Relaxed crystal structures

TlBiSe2 (R-3m), relaxed in r2SCAN:
{"group": "R-3m", "cell": {"a": 4.276, "c": 22.871}, "sites": [["Tl", "3a", 0, 0, 0], ["Bi", "3b", 0, 0, 0.5], ["Se", "6c", 0, 0, 0.2387]]}

Tl3Bi3Te2Se4 (P-3m1), relaxed in r2SCAN:
{"group": "P-3m1", "cell": {"a": 4.369, "c": 23.156}, "sites": [["Bi", "1a", 0, 0, 0], ["Te", "2d", "1/3", "2/3", 0.0799], ["Tl", "2d", "2/3", "1/3", 0.1802], ["Se", "2c", 0, 0, 0.27], ["Bi", "2d", "1/3", "2/3", 0.3396], ["Se", "2d", "2/3", "1/3", 0.4087], ["Tl", "1b", 0, 0, 0.5]]}

Tl2Sb2TeSe3 (Cm), relaxed in r2SCAN:
{"group": "Cm", "cell": {"a": 15.632, "b": 4.255, "c": 7.361, "beta": 98.75}, "sites": [["Sb", "2a", -0.002, 0, -0.012], ["Sb", "2a", -0.0029, 0.5, 0.5053], ["Te", "2a", 0.1107, 0, 0.3654], ["Se", "2a", 0.0986, 0.5, 0.8554], ["Se", "2a", -0.1125, 0, 0.624], ["Se", "2a", -0.1021, 0.5, 0.1251], ["Tl", "2a", 0.2569, 0, 0.7631], ["Tl", "2a", 0.2656, 0.5, 0.2386]]}

Tl2Sn2Se3 (R-3m), relaxed in PBE:
{"group": "R-3m", "cell": {"a": 4.352, "c": 39.278}, "sites": [["Se", "3a", 0, 0, 0], ["Sn", "6c", 0, 0, 0.29], ["Se", "6c", 0, 0, 0.4201], ["Tl", "6c", 0, 0, 0.131]]}

TlBiSe2 (Amm2), relaxed in PBE:
{"group": "Amm2", "cell": {"a": 4.198, "b": 4.191, "c": 15.093}, "sites": [["Bi", "2a", 0, 0, 0.125], ["Se", "2a", 0, 0, 0.2985], ["Tl", "2b", 0.5, 0, 0.8741], ["Se", "2b", 0.5, 0, 0.5836]]}

Tl2Sn2Se3 (R-3m), relaxed in PBE:
{"group": "R-3m", "cell": {"a": 4.326, "c": 40.204}, "sites": [["Se", "3a", 0, 0, 0], ["Sn", "6c", 0, 0, 0.3761], ["Se", "6c", 0, 0, 0.2478], ["Tl", "6c", 0, 0, 0.1295]]}

TlAsSe2 (Cm), relaxed in r2SCAN:
{"group": "Cm", "cell": {"a": 7.413, "b": 3.945, "c": 7.703, "beta": 106.46}, "sites": [["As", "2a", 0.039, 0, 0.011], ["Se", "2a", 0.6967, 0, 0.2136], ["Se", "2a", 0.23, 0, 0.804], ["Tl", "2a", 0.4841, 0, 0.5189]]}

TlSbSe2 (R3m), relaxed in r2SCAN:
{"group": "R3m", "cell": {"a": 4.14, "c": 23.593}, "sites": [["Sb", "3a", 0, 0, 0], ["Se", "3a", 0, 0, 0.3999], ["Se", "3a", 0, 0, 0.5946], ["Tl", "3a", 0, 0, 0.1734]]}

Tl2Sb2TeSe3 (R3m), relaxed in r2SCAN:
{"group": "R3m", "cell": {"a": 4.208, "c": 47.976}, "sites": [["Sb", "3a", 0, 0, 0], ["Te", "3a", 0, 0, 0.7038], ["Tl", "3a", 0, 0, 0.0944], ["Se", "3a", 0, 0, 0.8025], ["Sb", "3a", 0, 0, 0.5045], ["Se", "3a", 0, 0, 0.2029], ["Tl", "3a", 0, 0, 0.5901], ["Se", "3a", 0, 0, 0.2983]]}

Tl2Bi2TeSe3 (R3m), relaxed in r2SCAN:
{"group": "R3m", "cell": {"a": 4.344, "c": 46.277}, "sites": [["Bi", "3a", 0, 0, 0], ["Te", "3a", 0, 0, 0.3732], ["Tl", "3a", 0, 0, 0.7589], ["Se", "3a", 0, 0, 0.1361], ["Bi", "3a", 0, 0, 0.5051], ["Se", "3a", 0, 0, 0.8727], ["Tl", "3a", 0, 0, 0.2537], ["Se", "3a", 0, 0, 0.6313]]}
